Relaxed point defects in ScHf4N4 (I4/m)

Each is one defect in a periodic cell, named by the atoms that it adds and removes. Nearby atoms may have rearranged, and its site needn't be the most stable one. Unless it was free, the lattice is the bulk crystal's, which may come from another functional.

Sn in place of one Sc atom (Hf32N32Sc7Sn), relaxed in r2SCAN:
72
Lattice="-7.1838 7.1838 0 7.1838 0 8.9952 14.3677 14.3677 17.9904" pbc="T T T"
Hf -5 7.966 2.225
N -1.422 4.292 2.259
Hf 1.358 2.793 4.497
N 0.724 5.007 4.488
N -2.175 6.465 4.488
Hf -2.788 8.541 4.5
Sc 3.595 3.594 6.728
N -1.422 11.476 6.739
N 4.31 1.415 6.755
Hf 0.784 5.005 6.773
N 2.881 5.772 6.755
Hf 2.184 7.966 6.773
Hf -0.777 9.366 6.773
N 6.352 2.37 8.996
Hf 5.802 4.445 8.996
Hf 2.83 5.845 8.996
N 5.019 6.503 8.997
Sn 0.004 7.186 8.997
N 2.372 8.021 8.996
Hf 4.446 8.572 8.996
Hf 1.345 10.012 8.996
N 0.687 12.202 8.997
N 8.601 2.879 11.238
Hf 7.957 4.946 11.247
Hf 4.947 6.416 11.247
Hf 6.418 9.426 11.247
N 5.774 11.492 11.238
Hf 2.243 15.139 11.247
N 4.294 8.611 11.254
Sc 3.595 10.777 11.265
N 2.897 12.944 11.254
Hf 9.979 5.831 13.496
Sc 7.187 7.186 13.482
N 9.366 7.906 13.483
N 6.467 9.365 13.483
Hf 8.542 9.977 13.495
Hf 5.832 11.578 13.493
N 7.908 12.191 13.505
N 5.008 13.649 13.505
Sc 7.187 14.37 13.507
Hf 4.396 15.724 13.493
Hf 12.131 6.416 15.741
N 11.477 8.611 15.734
Sc 10.779 10.777 15.723
Hf 7.957 12.13 15.741
N 10.081 12.944 15.734
Hf 9.427 15.139 15.741
Hf 6.418 16.609 15.741
N 8.601 10.063 15.75
N 5.774 18.676 15.75
N 13.688 9.354 17.992
Hf 13.03 11.542 17.992
Hf 9.929 12.984 17.992
N 12.004 13.534 17.992
Sc 7.187 14.37 17.992
N 9.355 15.053 17.992
Hf 11.544 15.711 17.992
Hf 8.573 17.111 17.992
N 8.022 19.186 17.992
N 15.797 10.079 20.249
Hf 15.152 12.189 20.215
Hf 12.191 13.589 20.215
N 11.494 15.783 20.233
Hf 13.591 16.55 20.215
N 10.065 20.14 20.233
Sc 10.779 17.962 20.26
Hf 17.163 13.015 22.488
N 16.55 15.09 22.5
N 13.65 16.549 22.5
Hf 13.016 18.762 22.491
N 15.797 17.263 24.73
Hf 19.374 13.589 24.763

Sn in place of one Hf atom (Hf31N32Sc8Sn), relaxed in r2SCAN:
72
Lattice="-7.1838 7.1838 0 7.1838 0 8.9952 14.3677 14.3677 17.9904" pbc="T T T"
N -1.415 4.313 2.251
Hf -4.952 7.933 2.277
Hf 1.372 2.804 4.526
N 0.714 5.006 4.504
N -2.18 6.466 4.508
Hf -2.801 8.551 4.5
Hf 0.787 4.952 6.748
N 2.88 5.756 6.749
Hf 2.232 7.934 6.721
N -1.415 11.497 6.746
N 4.319 1.42 6.752
Sc 3.6 3.594 6.759
Hf -0.789 9.425 6.751
N 6.613 2.227 8.996
Hf 5.829 4.376 8.996
Hf 2.813 5.76 8.996
N 5.014 6.475 8.997
Sc 0.016 7.194 8.996
N 2.169 7.813 8.997
Hf 4.387 8.53 8.996
Sn 1.684 10.067 8.997
N 0.668 12.262 8.997
Hf 4.955 6.394 11.245
N 4.291 8.598 11.243
Hf 6.375 9.412 11.243
Sc 3.579 10.775 11.219
N 5.76 11.497 11.248
N 2.876 12.947 11.238
Hf 2.239 15.157 11.246
N 8.553 2.866 11.292
Hf 7.95 4.985 11.265
Hf 9.98 5.821 13.486
Sc 7.177 7.184 13.485
N 9.351 7.91 13.493
N 6.477 9.358 13.491
Hf 8.556 9.987 13.467
Hf 5.819 11.565 13.493
N 7.898 12.19 13.489
N 5.004 13.65 13.485
Sc 7.177 14.368 13.503
Hf 4.383 15.735 13.493
Hf 12.139 6.394 15.743
N 11.475 8.598 15.745
N 8.553 10.049 15.695
Hf 7.95 12.169 15.723
N 10.06 12.947 15.75
Hf 9.423 15.157 15.742
Hf 6.375 16.596 15.745
N 5.76 18.681 15.74
Sc 10.763 10.775 15.77
Sc 14.361 7.215 17.991
N 13.664 9.354 17.992
Hf 12.995 11.562 17.992
Hf 9.973 13.024 17.992
N 12.209 13.674 17.992
N 9.369 15.094 17.992
Hf 11.56 15.742 17.992
Hf 8.544 17.178 17.992
N 7.899 19.381 17.992
N 15.778 10.055 20.233
Hf 15.155 12.136 20.24
Hf 12.141 13.582 20.231
N 11.502 15.788 20.236
Hf 13.578 16.609 20.237
Sc 10.784 17.962 20.229
N 10.064 20.124 20.239
Hf 17.164 13.005 22.497
N 16.535 15.094 22.491
N 13.661 16.542 22.493
Hf 13.003 18.749 22.491
Hf 19.324 13.582 24.748
N 15.778 17.239 24.745

Sn in place of one N atom (Hf32N31Sc8Sn), relaxed in r2SCAN:
72
Lattice="-7.1838 7.1838 0 7.1838 0 8.9952 14.3677 14.3677 17.9904" pbc="T T T"
N -1.46 4.277 2.31
Hf -4.946 7.965 2.256
Hf 1.367 2.771 4.535
N -2.16 6.47 4.489
Sc 0 7.189 4.512
Hf -2.801 8.544 4.482
N 0.711 5.014 4.605
N 4.296 1.399 6.713
Sc 3.575 3.567 6.68
N 2.892 5.763 6.745
Hf 2.238 7.965 6.74
Hf -0.799 9.412 6.741
N -1.46 11.461 6.685
Hf 0.795 4.954 6.763
N 6.448 2.109 8.995
Hf 5.43 4.18 8.995
Hf 2.788 5.811 8.995
N 4.937 6.479 8.995
N 2.19 7.842 8.995
Hf 4.356 8.557 8.995
Hf 1.353 9.817 8.995
Sn 0.585 12.334 8.995
Hf 4.983 6.367 11.226
N 4.306 8.606 11.245
Sc 3.595 10.783 11.227
N 5.765 11.504 11.233
Hf 2.216 15.152 11.25
N 8.615 2.836 11.279
Hf 6.389 9.429 11.252
N 2.916 12.957 11.28
Hf 8.042 4.897 11.503
N 7.895 12.198 13.385
Hf 10.019 5.83 13.52
N 9.373 7.888 13.507
N 6.468 9.342 13.482
Hf 8.551 9.955 13.455
Hf 5.814 11.556 13.462
N 5.024 13.654 13.502
Hf 4.383 15.728 13.508
Hf 8.042 12.081 15.482
N 11.49 8.606 15.74
N 8.615 10.02 15.707
N 10.1 12.957 15.706
Hf 9.4 15.152 15.736
Hf 6.389 16.612 15.734
Hf 12.167 6.367 15.76
Sc 10.779 10.783 15.759
N 5.765 18.688 15.753
Sc 14.284 7.509 17.99
N 13.608 9.483 17.99
Hf 13.021 11.588 17.99
Hf 10.211 13.093 17.99
N 12.289 13.702 17.99
N 9.402 15.138 17.99
Hf 11.565 15.754 17.99
Hf 8.583 17.214 17.99
N 7.91 19.389 17.99
Sc 7.187 21.539 17.99
N 15.796 10.071 20.23
Hf 15.162 12.137 20.223
Hf 13.568 16.595 20.245
N 10.076 20.131 20.241
Hf 12.164 13.595 20.254
N 11.48 15.766 20.272
Sc 10.759 17.935 20.305
Hf 17.203 13.013 22.461
Sc 14.368 14.373 22.473
N 16.556 15.072 22.474
N 13.652 16.526 22.498
Hf 12.997 18.74 22.519
Hf 19.348 13.595 24.722
N 15.796 17.255 24.746
